Relaxed structures from a DFT study of the aqueous cleavage of the Ti-O bond of Ti(OH)3-OTi(OH)3 (a cluster model of TiO2) by water; 3 further explicit waters, hydrolysis

They can include metastable forms and fragments. Learned potentials proposed many of the starting structures.

The reactants' complex (14 H, 11 O and 2 Ti atoms, singlet), relaxed in B3LYP-D4 in a continuum of water:
27
pbc="F F F"
O 1.528 0.636 -3.67
Ti 1.227 0.196 -1.922
O 0.708 1.638 -0.93
O 2.748 -0.473 -1.219
O -0.079 -1.07 -1.766
Ti -1.276 -1.702 -0.562
O -0.539 -1.512 1.112
O -1.725 -3.443 -0.89
O -2.767 -0.687 -0.638
O -1.178 0.921 2.209
O 2.166 -1.182 1.326
O -1.936 1.871 -0.259
O 1.48 1.537 1.652
H 0.918 1.147 -4.225
H 1.031 1.677 0.018
H 2.686 -0.819 -0.288
H -0.793 -0.692 1.609
H -1.097 -4.143 -1.131
H -2.628 0.294 -0.568
H -1.775 1.063 2.959
H -1.598 1.359 1.43
H 2.59 -1.816 1.922
H 1.209 -1.436 1.277
H -1.011 1.874 -0.614
H -2.328 2.724 -0.499
H 1.863 0.633 1.649
H 0.578 1.404 2.019

The products' complex (14 H, 11 O and 2 Ti atoms, singlet), relaxed in B3LYP-D4 in a continuum of water:
27
pbc="F F F"
O 1.311 -3.777 0.207
Ti 0.542 -2.133 -0.039
O -0.816 -2.266 -1.234
O -0.165 -1.546 1.531
O 1.737 -0.897 -0.66
Ti -0.78 1.47 -1.866
O -1.412 2.732 -3.01
O -0.261 2.143 -0.289
O -2.094 0.179 -1.499
O 0.624 0.641 -2.648
O 2.008 1.317 0.897
O -2.465 -0.212 1.207
O 1.423 -0.012 3.162
H 2.19 -4.018 -0.127
H -1.325 -1.435 -1.415
H -1.026 -1.034 1.483
H -1.714 3.62 -2.757
H 0.584 1.901 0.182
H -2.893 0.126 -2.047
H 1.107 0.004 -2.06
H 0.852 0.448 3.797
H 1.858 0.943 1.806
H 2.79 1.887 0.951
H -2.46 0.657 1.637
H -2.401 -0.019 0.24
H 0.822 -0.62 2.665
H 1.962 -0.1 -0.112
